Relaxed structures from a DFT study of the reaction HCOOH* → CHOH* + O* on Rh(111) precovered with 3.0 CH2CHCH2 per nm²

They can include metastable forms and reference structures, such as a clean host or a free molecule. Learned potentials proposed many of the starting structures, and made any amorphous part.

A slab (C9H15Rh64), relaxed in rev-vdW-DF2 with the first 32 atoms held:
88
Lattice="10.7803 0 0 -5.3901 9.336 0 0 0 22.5" pbc="T T F"
Rh 0 1.556 6
Rh 2.695 1.556 6
Rh 5.39 1.556 6
Rh 8.085 1.556 6
Rh -1.347 3.89 6
Rh 1.347 3.89 6
Rh 4.043 3.89 6
Rh 6.738 3.89 6
Rh -2.695 6.224 6
Rh 0 6.224 6
Rh 2.695 6.224 6
Rh 5.39 6.224 6
Rh -4.043 8.558 6
Rh -1.348 8.558 6
Rh 1.348 8.558 6
Rh 4.043 8.558 6
Rh 1.347 0.778 8.2
Rh 4.043 0.778 8.2
Rh 6.738 0.778 8.2
Rh 9.433 0.778 8.2
Rh 0 3.112 8.2
Rh 2.695 3.112 8.2
Rh 5.39 3.112 8.2
Rh 8.085 3.112 8.2
Rh -1.347 5.446 8.2
Rh 1.347 5.446 8.2
Rh 4.043 5.446 8.2
Rh 6.738 5.446 8.2
Rh -2.695 7.78 8.2
Rh 0 7.78 8.2
Rh 2.695 7.78 8.2
Rh 5.39 7.78 8.2
Rh 1.344 6.999 10.346
Rh 2.682 0.013 10.357
Rh 5.386 0.014 10.356
Rh 8.09 0.004 10.373
Rh 10.768 0.003 10.386
Rh -1.347 2.332 10.361
Rh 1.333 2.341 10.399
Rh 4.033 2.352 10.365
Rh 6.742 2.357 10.392
Rh 0.005 4.657 10.377
Rh 2.693 4.661 10.385
Rh 5.383 4.663 10.398
Rh 8.079 4.668 10.386
Rh -1.36 6.99 10.373
Rh 4.052 7.009 10.38
Rh 6.734 6.993 10.361
Rh 2.695 1.529 12.51
Rh 5.37 1.55 12.52
Rh 8.05 1.552 12.507
Rh -1.335 3.883 12.501
Rh -0.011 6.247 12.509
Rh 5.367 6.232 12.503
Rh 2.669 6.258 12.494
Rh -4.019 8.553 12.51
Rh -1.354 8.565 12.517
Rh 1.308 8.558 12.511
Rh -0.017 1.532 12.624
Rh 4.016 3.896 12.631
Rh -2.688 6.23 12.622
Rh 1.327 3.91 12.725
Rh 6.754 3.888 12.728
Rh 4.023 8.543 12.718
C 9.387 0.189 14.707
C -0.268 1.121 14.688
C 2.186 3.519 14.737
C 3.575 3.965 14.695
C 6.87 4.919 14.738
C -2.854 5.924 14.699
C 7.107 3.518 14.809
C 1.071 4.401 14.798
C 4.135 8.113 14.811
H 8.39 0.615 14.889
H 0.677 0.682 15.042
H 2.023 2.461 14.972
H 8.133 3.186 15.007
H 3.718 5.003 15.031
H 5.859 5.276 14.964
H 1.254 5.463 14.997
H -1.871 5.578 15.051
H -3.125 6.898 15.127
H 5.114 7.703 15.083
H -0.48 2.088 15.162
H 6.336 2.857 15.211
H 4.279 3.269 15.167
H 0.117 4.034 15.185
H 3.278 7.524 15.151
